Relaxed point defects in CuAlO2 (P63/mmc)

Each is one defect in a periodic cell, named by the atoms that it adds and removes. Nearby atoms may have rearranged, and its site needn't be the most stable one. Unless it was free, the lattice is the bulk crystal's, which may come from another functional.

Cu in place of one O atom (Al24Cu25O47, charge +1), loosely relaxed in r2SCAN:
96
Lattice="8.5348 4.9276 0 0 9.8551 0 0 0 11.2951" pbc="T T T"
Al 5.69 4.966 0.013
Al 2.846 9.892 0.013
Al 0.001 9.836 0.069
O 2.862 1.699 0.934
O 4.262 4.149 0.949
O 1.427 4.169 0.943
O 2.849 6.602 0.946
O 5.673 6.625 0.936
O 4.273 9.077 0.949
O 7.108 9.099 0.938
O 5.687 11.53 0.946
O 7.088 4.11 0.985
O 0 6.598 0.95
O 1.447 9.037 0.984
Cu 0.012 2.695 1.805
Cu 2.759 1.669 2.804
Cu 4.267 4.122 2.812
Cu 1.551 4.25 2.837
Cu 0 6.578 2.816
Cu 2.872 6.582 2.81
Cu 5.773 6.587 2.806
Cu 1.517 8.921 2.848
Cu 4.27 9.05 2.812
Cu 6.989 9.172 2.831
Cu 5.667 11.508 2.81
Cu 7.009 13.848 2.848
Cu 8.525 5.836 2.957
O 1.425 4.1 4.678
O 4.269 4.096 4.668
O -0.001 6.563 4.676
O 2.849 6.56 4.668
O 5.706 6.552 4.673
O 1.421 9.013 4.703
O 4.264 9.024 4.669
O 7.109 9.027 4.676
O 2.828 11.48 4.671
O 5.685 11.487 4.669
O 7.111 13.941 4.705
O 0 1.593 4.758
Al 1.416 2.44 5.645
Al 0 4.916 5.635
Al 2.847 4.915 5.639
Al 4.274 7.378 5.627
Al 7.119 7.368 5.644
Al 5.688 9.842 5.638
Al 4.26 12.306 5.626
Al 5.689 4.915 5.652
Al 1.425 7.375 5.651
Al 0 9.839 5.718
Al 2.845 9.843 5.65
Al 7.109 12.302 5.651
O 0 3.283 6.602
O 2.845 3.273 6.588
O 1.426 5.738 6.595
O 4.266 5.739 6.592
O 0 8.188 6.628
O 2.855 8.194 6.602
O 5.692 8.2 6.588
O 4.269 10.666 6.591
O 7.11 10.665 6.595
O 5.68 13.122 6.602
O 7.093 5.726 6.651
O 1.443 10.653 6.651
Cu 2.865 3.313 8.434
Cu 1.428 5.766 8.447
Cu 4.281 5.771 8.448
Cu 5.67 8.239 8.435
Cu 4.253 10.697 8.447
Cu 7.108 10.695 8.446
Cu 1.397 0.82 8.512
Cu 5.69 3.304 8.458
Cu 7.141 5.753 8.513
Cu 0 8.226 8.488
Cu 2.846 8.232 8.458
Cu 8.532 8.217 8.459
O 0.001 3.297 10.345
O 2.879 3.349 10.294
O 5.701 3.334 10.324
O 1.429 5.785 10.31
O 4.287 5.796 10.313
O 2.835 8.26 10.324
O 5.658 8.275 10.295
O 4.248 10.723 10.313
O 7.107 10.714 10.309
O 1.368 0.865 10.406
O 7.168 5.794 10.407
O 0 8.245 10.35
Al 1.511 2.528 11.19
Al 7.027 7.456 11.196
Al 4.287 2.51 11.281
Al 0 4.996 11.252
Al 2.87 4.987 11.26
Al 1.427 7.42 11.283
Al 4.249 7.437 11.282
Al 5.666 9.914 11.259
Al 7.109 12.347 11.282

Cu in place of one O atom (Al24Cu25O47, charge +3), loosely relaxed in r2SCAN:
96
Lattice="8.5348 4.9276 0 0 9.8551 0 0 0 11.2951" pbc="T T T"
Al 5.678 4.94 0.003
Al 8.512 9.852 0.006
O 1.418 4.073 0.929
O 7.125 4.115 0.943
O 2.816 6.574 0.945
O 5.648 6.6 0.935
O 7.078 9.017 0.949
O 2.793 1.655 0.972
O 4.26 4.115 0.954
O 4.231 9.05 0.953
O 1.383 9.052 0.951
O 5.674 11.509 0.956
O 8.52 11.489 0.957
Cu 1.003 1.394 2.037
Cu 1.396 3.979 2.794
Cu 4.278 4.111 2.815
Cu 7.161 4.14 2.803
Cu 2.794 6.56 2.807
Cu 5.382 6.587 2.789
Cu 1.409 8.946 2.827
Cu 4.25 9.048 2.815
Cu 7.082 9.046 2.811
Cu 5.734 11.512 2.818
Cu 8.53 11.494 2.815
Cu 3.157 11.557 2.867
Cu 7.641 6.638 3.124
O 1.427 4.083 4.651
O 4.292 4.108 4.661
O 7.136 4.123 4.662
O 0.013 6.565 4.657
O 2.857 6.567 4.654
O 5.715 6.57 4.65
O 1.436 9.034 4.673
O 4.281 9.034 4.666
O 7.129 9.017 4.672
O 2.882 11.497 4.693
O 5.714 11.499 4.666
O 0.021 1.64 4.759
Al 0.018 4.922 5.636
Al 2.859 4.924 5.617
Al 5.708 4.926 5.644
Al 1.439 7.387 5.634
Al 4.276 7.393 5.635
Al 2.865 9.854 5.646
Al 5.707 9.857 5.634
Al 7.131 12.318 5.632
Al 1.446 2.462 5.655
Al 7.133 7.401 5.734
Al 0.022 9.854 5.671
Al 4.293 12.319 5.652
O 0.024 3.303 6.639
O 2.867 3.294 6.586
O 1.441 5.741 6.582
O 7.11 5.743 6.641
O 4.282 5.752 6.582
O 0.015 8.205 6.587
O 2.859 8.206 6.591
O 5.694 8.214 6.594
O 1.454 10.67 6.625
O 4.296 10.673 6.605
O 7.131 10.674 6.592
O 5.714 13.141 6.592
Cu 2.888 3.32 8.423
Cu 5.712 3.302 8.448
Cu 1.421 5.724 8.441
Cu 4.28 5.76 8.441
Cu 2.821 8.22 8.443
Cu 5.64 8.244 8.433
Cu 7.115 10.656 8.449
Cu 8.531 13.103 8.428
Cu 1.414 0.825 8.483
Cu 7.135 5.776 8.507
Cu 8.521 8.194 8.496
Cu 4.258 10.693 8.457
O 2.911 3.328 10.28
O 5.711 3.312 10.321
O 1.402 5.713 10.317
O 4.271 5.77 10.314
O 2.79 8.23 10.316
O 5.597 8.265 10.286
O 4.222 10.712 10.332
O 7.09 10.651 10.324
O 8.52 13.069 10.286
O 1.35 0.862 10.389
O 7.166 5.809 10.424
O 8.496 8.142 10.399
Al 1.523 2.562 11.1
Al 6.947 7.48 11.188
Al 8.512 14.643 11.166
Al 4.297 2.494 11.264
Al 2.855 4.955 11.275
Al 1.404 7.354 11.262
Al 4.208 7.413 11.261
Al 2.833 9.852 11.279
Al 5.643 9.884 11.28
Al 7.094 12.29 11.274

Cu in place of one O atom (Al24Cu25O47, charge -1), loosely relaxed in r2SCAN:
96
Lattice="8.5348 4.9276 0 0 9.8551 0 0 0 11.2951" pbc="T T T"
O 1.442 4.118 0.909
O 4.261 4.078 0.937
O 2.845 6.542 0.936
O 5.674 6.537 0.927
O 1.435 8.98 0.921
O 4.266 9.005 0.94
O 7.08 9.053 0.902
O 2.848 11.465 0.938
O 5.677 11.473 0.936
O 8.53 11.479 0.933
O 7.093 13.91 0.921
Cu 8.499 6.289 1.673
Cu 2.607 1.683 2.816
Cu 4.25 4.102 2.799
Cu 1.526 4.206 2.792
Cu 7.19 4.198 2.793
Cu 0 6.558 2.797
Cu 2.836 6.552 2.796
Cu 6.018 6.613 2.808
Cu 4.282 9.03 2.8
Cu 1.364 9.104 2.791
Cu 7.01 9.144 2.788
Cu 5.679 11.471 2.796
Cu 8.525 7.492 3.376
O 2.825 1.656 4.705
O 1.424 4.113 4.712
O 4.265 4.111 4.666
O 7.124 4.12 4.678
O 0.004 6.574 4.663
O 2.852 6.575 4.658
O 5.719 6.583 4.706
O 1.42 9.048 4.674
O 4.276 9.04 4.665
O 7.117 9.047 4.711
O 5.687 11.503 4.659
O 0.009 1.629 4.993
Al 4.265 2.466 5.616
Al 2.848 4.935 5.633
Al 5.689 4.93 5.62
Al 1.432 7.402 5.61
Al 4.279 7.391 5.612
Al 2.853 9.856 5.623
Al 5.696 9.863 5.633
Al 7.111 12.33 5.609
Al 0.003 4.948 5.654
Al 0.006 9.843 5.697
Al 1.439 2.456 5.761
Al 7.104 7.383 5.758
O 2.867 3.298 6.622
O 1.434 5.777 6.589
O 4.257 5.751 6.583
O 0.006 8.2 6.59
O 2.86 8.204 6.574
O 5.676 8.228 6.618
O 4.286 10.679 6.582
O 7.11 10.708 6.59
O 5.684 13.132 6.576
O 0.004 3.362 6.68
O 7.055 5.7 6.66
O 1.494 10.626 6.665
Cu 4.259 5.733 8.445
Cu 1.429 5.764 8.445
Cu 2.859 8.189 8.44
Cu 4.273 10.664 8.446
Cu 7.106 10.695 8.445
Cu 5.676 13.118 8.441
Cu 8.531 13.09 8.44
Cu 0.005 3.345 8.507
Cu 2.869 3.28 8.474
Cu 7.011 5.679 8.469
Cu 5.659 8.21 8.466
Cu 1.522 10.616 8.476
O 2.843 3.252 10.32
O 1.417 5.734 10.3
O 4.258 5.718 10.307
O 7.078 5.702 10.285
O 2.851 8.179 10.305
O 5.678 8.185 10.311
O 8.53 8.189 10.339
O 1.452 10.631 10.291
O 4.264 10.648 10.309
O 7.108 10.666 10.299
O 5.675 13.108 10.305
O 8.532 13.09 10.293
Al 8.532 14.734 11.147
Al 1.406 2.421 11.284
Al 2.843 4.903 11.262
Al 5.679 4.896 11.286
Al 1.429 7.356 11.276
Al 4.265 7.361 11.283
Al 7.108 7.355 11.265
Al 2.849 9.821 11.288
Al 5.68 9.835 11.26
Al 8.53 9.836 11.286
Al 4.259 12.29 11.284
Al 7.097 12.286 11.276

Cu in place of one O atom (Al24Cu25O47, charge -3), loosely relaxed in r2SCAN:
96
Lattice="8.5348 4.9276 0 0 9.8551 0 0 0 11.2951" pbc="T T T"
Al 0.005 0.11 0.073
O 2.93 1.708 0.872
O 7.073 4.13 0.916
O 1.428 4.228 0.917
O 4.255 4.17 0.925
O 2.83 6.631 0.92
O 5.587 6.63 0.87
O 1.464 9.043 0.898
O 4.271 9.1 0.925
O 7.088 9.186 0.902
O 5.697 11.574 0.925
O 8.533 11.569 0.929
Cu 8.525 6.923 1.655
Cu 2.249 1.585 2.767
Cu 1.37 4.003 2.793
Cu 4.278 4.134 2.792
Cu 7.014 4.054 2.815
Cu 0.014 6.613 2.802
Cu 2.801 6.613 2.788
Cu 6.31 6.553 2.773
Cu 7.176 8.885 2.79
Cu 1.535 8.961 2.815
Cu 4.253 9.063 2.792
Cu 5.727 11.539 2.789
Cu 0.026 0.767 3.365
O 1.412 4.092 4.692
O 4.262 4.092 4.663
O 0.004 6.572 4.683
O 2.847 6.554 4.658
O 5.697 6.551 4.744
O 4.277 9.019 4.662
O 7.123 9.026 4.703
O 2.841 11.482 4.739
O 5.694 11.487 4.654
O 7.118 13.934 4.749
O 1.423 8.998 4.771
O 0.002 1.637 5.04
Al -0.001 4.922 5.628
Al 2.84 4.917 5.608
Al 5.679 4.919 5.64
Al 1.435 7.377 5.646
Al 4.284 7.368 5.607
Al 2.861 9.844 5.638
Al 5.7 9.844 5.608
Al 4.257 12.295 5.603
Al 7.105 12.305 5.64
Al 1.445 2.456 5.709
Al 7.095 7.387 5.704
Al 0.006 9.833 5.831
O 2.859 3.298 6.604
O 4.238 5.727 6.587
O 1.43 5.752 6.585
O 2.884 8.178 6.593
O 5.68 8.221 6.604
O 4.301 10.657 6.578
O 7.109 10.684 6.582
O 5.66 13.11 6.59
O 0.006 3.356 6.663
O 7.05 5.687 6.704
O 1.497 10.619 6.702
O 8.531 13.091 6.658
Cu 2.863 3.342 8.449
Cu 5.655 3.29 8.445
Cu 1.429 5.779 8.443
Cu 4.232 5.761 8.437
Cu 2.892 8.219 8.446
Cu 5.663 8.277 8.45
Cu 4.317 10.681 8.437
Cu 7.09 10.718 8.442
Cu 7.043 5.729 8.519
Cu 8.531 8.361 8.477
Cu 1.498 10.655 8.514
Cu 8.516 13.148 8.502
O 1.425 0.876 10.328
O 2.842 3.368 10.295
O 5.673 3.354 10.299
O 1.415 5.83 10.296
O 4.236 5.797 10.281
O 7.11 5.806 10.336
O 2.857 8.274 10.297
O 5.682 8.296 10.298
O 8.533 8.315 10.293
O 4.289 10.736 10.288
O 7.114 10.771 10.295
O 8.53 13.218 10.331
Al 1.443 2.526 11.248
Al 4.273 2.529 11.27
Al 2.841 5.002 11.27
Al 5.673 5.009 11.287
Al 1.42 7.459 11.258
Al 4.254 7.454 11.267
Al 7.075 7.466 11.267
Al 2.857 9.931 11.29
Al 5.685 9.938 11.268
Al 8.526 9.935 11.273
Al 7.111 12.392 11.265

Cu in place of one O atom (Al24Cu25O47, charge +2, atomic moments summing to 0.8 μB), loosely relaxed in r2SCAN:
96
Lattice="8.5348 4.9276 0 0 9.8551 0 0 0 11.2951" pbc="T T T"
Al 5.688 4.934 0.007
Al 8.528 9.856 0.006
O 1.438 4.089 0.925
O 2.83 6.573 0.944
O 1.417 9.033 0.943
O 4.251 9.043 0.949
O 7.125 13.955 0.95
O 2.836 1.646 0.956
O 4.269 4.107 0.95
O 0 6.564 0.953
O 5.649 6.587 0.953
O 7.096 9.032 0.962
O 5.687 11.504 0.953
Cu 0.978 1.409 1.92
Cu 1.404 4.009 2.795
Cu 4.27 4.106 2.812
Cu 7.146 4.128 2.811
Cu 2.795 6.563 2.805
Cu 5.395 6.577 2.81
Cu 1.424 8.968 2.821
Cu 4.254 9.044 2.813
Cu 7.091 9.063 2.827
Cu 5.724 11.511 2.815
Cu 8.533 11.495 2.812
Cu 3.112 11.536 2.856
Cu 7.682 6.645 3.059
O 1.413 4.09 4.657
O 4.275 4.109 4.662
O 7.117 4.123 4.672
O 0 6.569 4.661
O 2.843 6.569 4.656
O 5.691 6.572 4.67
O 1.423 9.038 4.672
O 4.271 9.035 4.668
O 7.115 9.027 4.685
O 2.862 11.497 4.688
O 5.697 11.502 4.668
O 8.523 6.573 4.76
Al 1.424 2.464 5.648
Al 0.004 4.927 5.642
Al 2.844 4.925 5.62
Al 5.689 4.928 5.649
Al 1.424 7.391 5.632
Al 4.263 7.394 5.641
Al 2.85 9.855 5.643
Al 5.693 9.859 5.639
Al 4.274 12.322 5.648
Al 7.117 12.321 5.635
Al 0.004 0.003 5.665
Al 7.116 7.399 5.724
O 0.009 3.306 6.638
O 2.849 3.292 6.583
O 1.428 5.747 6.582
O 7.095 5.741 6.643
O 4.263 5.751 6.588
O 0.003 8.209 6.588
O 2.845 8.209 6.588
O 5.681 8.217 6.601
O 1.438 10.672 6.615
O 4.278 10.676 6.597
O 7.116 10.68 6.594
O 5.696 13.141 6.592
Cu 2.884 3.314 8.424
Cu 5.711 3.3 8.45
Cu 1.42 5.729 8.442
Cu 4.273 5.756 8.446
Cu 2.829 8.214 8.442
Cu 5.66 8.231 8.448
Cu 8.531 13.11 8.435
Cu 1.408 0.823 8.472
Cu 7.129 5.775 8.511
Cu 8.512 8.198 8.496
Cu 4.266 10.687 8.451
Cu 7.113 10.667 8.453
O 2.912 3.319 10.282
O 5.717 3.306 10.321
O 1.415 5.722 10.314
O 4.282 5.762 10.317
O 2.819 8.221 10.31
O 5.641 8.243 10.309
O 4.248 10.699 10.322
O 7.108 10.657 10.327
O 8.533 13.093 10.298
O 1.38 0.851 10.37
O 7.168 5.8 10.425
O 8.508 8.154 10.394
Al 1.516 2.551 11.107
Al 8.528 14.673 11.21
Al 2.865 4.952 11.274
Al 1.419 7.36 11.26
Al 4.233 7.404 11.264
Al 6.997 7.456 11.253
Al 2.855 9.845 11.266
Al 5.668 9.875 11.28
Al 4.306 12.339 11.263
Al 7.108 12.297 11.276

Cu in place of one Al atom (Al23Cu25O48, charge -2), relaxed in r2SCAN:
96
Lattice="8.5348 4.9276 0 0 9.8551 0 0 0 11.2951" pbc="T T T"
Cu 0 0.001 0.023
Al 1.417 2.451 -0.001
Al 0.001 4.927 0
Al 2.846 4.927 0
Al 5.707 4.926 0.002
Al 4.268 7.391 0
Al 7.123 7.377 0.001
Al 5.691 9.854 0
Al 4.268 12.318 0
Al 7.121 12.33 -0.001
O 0.004 1.847 1.031
O 1.434 4.13 0.955
O 4.244 4.104 0.956
O 0.002 6.554 0.975
O 2.859 6.55 0.955
O 5.679 6.577 0.978
O 1.594 8.936 1.026
O 4.292 9.031 0.955
O 7.102 9.055 0.957
O 2.859 11.505 0.976
O 5.675 11.475 0.956
O 6.937 13.857 1.031
Cu 2.849 1.647 2.823
Cu 0.004 1.726 2.839
Cu 1.424 4.108 2.812
Cu 4.271 4.105 2.813
Cu 2.846 6.573 2.811
Cu 5.688 6.571 2.826
Cu 1.492 8.995 2.836
Cu 4.267 9.033 2.811
Cu 7.116 9.032 2.813
Cu 5.691 11.498 2.812
Cu 8.533 11.493 2.823
Cu 7.041 13.916 2.839
O 0.001 1.643 4.699
O 2.849 1.645 4.69
O 1.424 4.107 4.688
O 4.268 4.108 4.689
O 7.114 4.107 4.699
O 0 6.567 4.69
O 2.846 6.57 4.687
O 5.689 6.571 4.692
O 1.423 9.034 4.696
O 4.269 9.034 4.688
O 7.113 9.033 4.689
O 5.691 11.497 4.689
Al 1.425 2.464 5.647
Al 4.269 2.464 5.647
Al 0.002 4.928 5.647
Al 2.847 4.927 5.647
Al 5.692 4.927 5.649
Al 1.423 7.391 5.647
Al 4.27 7.39 5.647
Al 7.114 7.391 5.649
Al 0.002 9.855 5.648
Al 2.846 9.856 5.646
Al 5.692 9.855 5.647
Al 7.114 12.319 5.648
O 0.003 3.288 6.603
O 2.847 3.286 6.606
O 1.426 5.749 6.605
O 4.268 5.748 6.608
O 7.115 5.748 6.6
O 0.002 8.213 6.598
O 2.85 8.211 6.6
O 5.691 8.214 6.607
O 1.424 10.676 6.597
O 4.27 10.675 6.604
O 7.114 10.675 6.606
O 5.689 13.138 6.604
Cu 1.494 0.863 8.458
Cu 0.005 3.289 8.47
Cu 2.847 3.283 8.482
Cu 4.273 5.749 8.483
Cu 1.423 5.751 8.481
Cu 7.048 5.786 8.462
Cu 0 8.133 8.459
Cu 2.849 8.212 8.467
Cu 5.693 8.208 8.483
Cu 4.266 10.677 8.481
Cu 7.115 10.675 8.482
Cu 5.688 13.136 8.471
O 1.594 0.921 10.267
O 0.002 3.301 10.318
O 2.861 3.306 10.338
O 1.435 5.727 10.337
O 4.247 5.75 10.339
O 6.95 5.843 10.272
O 0 8.016 10.268
O 2.861 8.205 10.315
O 5.679 8.23 10.339
O 4.293 10.676 10.337
O 7.103 10.652 10.338
O 5.677 13.131 10.32
Al 1.416 7.405 11.292
Al 2.83 9.855 11.292

Cu in place of one Al atom (Al23Cu25O48, charge -1, atomic moments summing to 1 μB), loosely relaxed in r2SCAN:
96
Lattice="8.5348 4.9276 0 0 9.8551 0 0 0 11.2951" pbc="T T T"
Cu 0.001 0 0.001
Al 1.412 2.465 0.018
Al 4.268 2.463 0
Al 0.001 4.927 0
Al 2.849 4.923 0
Al 1.426 7.387 0
Al 4.268 7.391 0
Al 7.111 7.395 0
Al 2.841 9.844 0.018
Al 5.688 9.859 -0.001
O 2.855 1.647 0.972
O 1.433 4.128 0.964
O 4.267 4.106 0.955
O 2.86 6.55 0.96
O 0 6.557 0.973
O 5.68 6.575 0.973
O 8.526 6.738 1.023
O 1.564 8.941 1.022
O 4.292 9.031 0.964
O 7.103 9.055 0.96
O 5.69 11.495 0.956
O 7.041 13.919 0.966
Cu 2.851 1.646 2.827
Cu 0.005 1.699 2.842
Cu 1.428 4.111 2.82
Cu 4.273 4.106 2.814
Cu 0.004 6.563 2.825
Cu 2.852 6.565 2.818
Cu 5.688 6.575 2.825
Cu 1.472 9.009 2.842
Cu 4.275 9.034 2.821
Cu 7.113 9.04 2.818
Cu 5.694 11.499 2.814
Cu 7.094 13.948 2.813
O 0.002 1.643 4.699
O 2.847 1.643 4.693
O 1.425 4.104 4.69
O 4.269 4.105 4.685
O 7.115 4.107 4.68
O 0.002 6.568 4.689
O 2.848 6.568 4.688
O 5.69 6.572 4.689
O 1.425 9.034 4.698
O 4.268 9.036 4.69
O 7.113 9.036 4.687
O 5.69 11.499 4.684
Al 0.002 4.927 5.648
Al 2.848 4.925 5.648
Al 5.693 4.927 5.643
Al 1.425 7.389 5.648
Al 4.27 7.391 5.648
Al 7.113 7.393 5.648
Al 0.002 9.855 5.648
Al 5.691 9.857 5.648
Al 4.269 12.318 5.648
Al 7.114 12.32 5.643
Al 1.425 2.462 5.653
Al 2.846 9.856 5.652
O 0.002 3.287 6.606
O 2.848 3.284 6.611
O 1.426 5.747 6.608
O 4.27 5.746 6.606
O 7.114 5.748 6.597
O 0.002 8.212 6.597
O 2.849 8.21 6.606
O 5.691 8.214 6.608
O 1.423 10.675 6.616
O 4.269 10.677 6.611
O 7.114 10.677 6.605
O 5.691 13.139 6.603
Cu 1.443 0.833 8.483
Cu 0 3.291 8.469
Cu 2.845 3.283 8.481
Cu 1.425 5.742 8.477
Cu 4.263 5.747 8.475
Cu 7.066 5.772 8.453
Cu 2.85 8.207 8.469
Cu 5.687 8.217 8.477
Cu 4.266 10.676 8.481
Cu 7.111 10.671 8.474
Cu 5.687 13.136 8.468
Cu 8.533 13.084 8.453
O 1.496 0.863 10.329
O 0.002 3.297 10.321
O 2.847 3.287 10.339
O 1.434 5.727 10.335
O 4.246 5.751 10.331
O 6.973 5.841 10.273
O 0.011 8.044 10.273
O 2.857 8.207 10.321
O 5.677 8.232 10.335
O 4.27 10.675 10.339
O 7.104 10.654 10.331
O 5.682 13.134 10.323
Al 5.696 4.938 11.277
Al 7.125 12.317 11.277

Al in place of one O atom (Al25Cu24O47, charge +1), loosely relaxed in r2SCAN:
96
Lattice="8.5348 4.9276 0 0 9.8551 0 0 0 11.2951" pbc="T T T"
Al 4.268 2.464 0.001
Al 5.687 4.925 0.004
Al 1.432 7.395 0.001
Al 4.272 7.393 0.001
Al 2.853 9.853 0.002
Al 7.107 12.323 0.003
O 2.805 1.661 0.906
O 5.73 6.586 0.914
O 1.347 4.049 0.952
O 4.251 4.108 0.956
O 7.11 4.112 0.968
O 0.002 6.561 0.959
O 2.851 6.558 0.965
O 1.431 9.038 0.964
O 4.288 9.037 0.958
O 7.192 8.981 0.958
O 5.687 11.487 0.965
Al 0.022 2.698 1.804
Cu 2.648 1.678 2.793
Cu 4.263 4.124 2.82
Cu 0.001 6.575 2.825
Cu 2.861 6.581 2.825
Cu 5.859 6.591 2.797
Cu 1.493 8.955 2.832
Cu 4.277 9.051 2.819
Cu 5.669 11.495 2.825
Cu 7.047 13.894 2.837
Cu 1.562 4.234 2.866
Cu 6.992 9.147 2.863
Cu 0.021 0.956 3.108
O 2.823 1.664 4.672
O 4.266 4.132 4.673
O 7.114 4.124 4.699
O 1.434 4.151 4.711
O 2.845 6.596 4.675
O 5.703 6.591 4.673
O 1.413 9.052 4.693
O 4.263 9.059 4.67
O 7.096 9.075 4.706
O 5.683 11.522 4.675
O 8.532 11.528 4.683
O 8.528 6.571 4.889
Al 4.258 2.484 5.625
Al 5.68 4.948 5.644
Al 4.271 7.412 5.626
Al 2.848 9.876 5.64
Al 8.533 9.892 5.645
Al 1.418 2.484 5.67
Al 2.845 4.955 5.654
Al 1.425 7.416 5.653
Al 7.109 7.411 5.672
Al 5.685 9.883 5.652
Al 7.104 12.342 5.653
Al 8.531 4.949 5.755
O 2.851 3.306 6.596
O 5.676 3.299 6.603
O 1.426 5.789 6.609
O 4.261 5.774 6.595
O 2.855 8.229 6.602
O 5.68 8.235 6.596
O 8.532 8.28 6.602
O 1.47 10.671 6.647
O 4.269 10.7 6.593
O 7.105 10.714 6.608
O 8.533 13.151 6.63
O 7.059 5.743 6.651
Cu 2.887 3.331 8.434
Cu 0 3.409 8.405
Cu 5.651 8.254 8.437
Cu 5.68 3.287 8.467
Cu 7.072 5.683 8.471
Cu 1.44 5.78 8.463
Cu 4.275 5.771 8.455
Cu 2.855 8.217 8.465
Cu 1.455 10.611 8.466
Cu 4.262 10.697 8.453
Cu 7.095 10.706 8.462
Cu 8.532 13.125 8.489
O 0.002 3.346 10.224
O 2.867 3.32 10.293
O 5.688 3.285 10.341
O 7.134 5.712 10.316
O 1.442 5.751 10.337
O 4.283 5.759 10.326
O 0.002 8.196 10.35
O 2.852 8.212 10.34
O 5.676 8.245 10.298
O 1.404 10.636 10.311
O 4.258 10.685 10.325
O 7.097 10.679 10.338
Al 1.451 2.45 11.044
Al 7.092 7.377 11.061
Al 0.002 4.973 11.222
Al 2.867 4.941 11.272
Al 0.002 9.836 11.294
Al 5.673 9.869 11.273

Al in place of one O atom (Al25Cu24O47, charge +3), loosely relaxed in r2SCAN:
96
Lattice="8.5348 4.9276 0 0 9.8551 0 0 0 11.2951" pbc="T T T"
Al 5.698 4.925 0.016
Al 2.839 9.852 0.015
O 2.825 1.672 0.935
O 0.001 6.536 0.946
O 5.713 6.6 0.936
O 1.347 4.056 1.004
O 4.264 4.119 0.97
O 2.848 6.557 0.968
O 1.413 9.019 0.972
O 4.274 9.046 0.97
O 7.19 8.987 1.002
O 5.688 11.486 0.968
O 7.124 13.949 0.974
Al 0.001 3.209 1.987
Cu 0 1.166 2.813
Cu 2.782 1.658 2.808
Cu 4.318 4.129 2.832
Cu 0.002 6.545 2.813
Cu 2.899 6.625 2.828
Cu 5.753 6.589 2.808
Cu 1.434 8.981 2.831
Cu 4.22 9.055 2.832
Cu 5.633 11.55 2.83
Cu 7.098 13.911 2.833
Cu 1.782 4.377 2.911
Cu 6.76 9.306 2.908
O -0.001 1.616 4.699
O 2.834 1.643 4.661
O 1.431 4.117 4.698
O 4.27 4.112 4.673
O 2.849 6.573 4.67
O 5.699 6.571 4.661
O 1.42 9.031 4.674
O 4.262 9.039 4.674
O 7.101 9.045 4.697
O 5.682 11.5 4.673
O 8.534 11.493 4.663
O 7.112 13.96 4.675
Al 1.419 2.451 5.642
Al 4.261 2.464 5.641
Al 5.693 4.931 5.649
Al 1.423 7.392 5.644
Al 4.272 7.392 5.64
Al 7.115 7.379 5.641
Al 2.841 9.858 5.649
Al 7.11 12.319 5.644
Al 0 0.001 5.674
Al -0.001 4.934 5.654
Al 2.853 4.932 5.673
Al 5.68 9.86 5.674
O 0 3.285 6.595
O 2.847 3.282 6.595
O 5.688 3.285 6.601
O 7.105 5.741 6.623
O 1.425 5.757 6.602
O 4.273 5.754 6.6
O 0 8.207 6.595
O 2.847 8.212 6.6
O 5.688 8.209 6.595
O 1.429 10.668 6.624
O 4.26 10.681 6.601
O 7.11 10.684 6.602
Cu 2.874 3.314 8.436
Cu 1.447 5.748 8.449
Cu 5.661 8.24 8.436
Cu 7.087 10.677 8.449
Cu 8.534 13.106 8.443
Cu 5.698 3.293 8.461
Cu 7.147 5.733 8.482
Cu 4.297 5.766 8.453
Cu 2.838 8.22 8.461
Cu 8.531 8.176 8.452
Cu 1.391 10.655 8.483
Cu 4.237 10.693 8.454
O 2.885 3.34 10.309
O 5.705 3.295 10.341
O 1.452 5.72 10.328
O 4.31 5.775 10.327
O 0 8.145 10.314
O 2.831 8.221 10.341
O 5.651 8.268 10.309
O 7.084 10.649 10.328
O 4.227 10.702 10.326
O 1.355 0.821 10.391
O 0.001 3.232 10.372
O 7.182 5.749 10.391
Al 1.542 2.471 11.12
Al 6.995 7.399 11.119
Al 0.001 4.983 11.174
Al 0.001 9.719 11.243
Al 4.289 2.479 11.291
Al 2.905 4.964 11.252
Al 1.434 7.372 11.289
Al 4.247 7.407 11.291
Al 5.632 9.892 11.252
Al 7.103 12.3 11.29
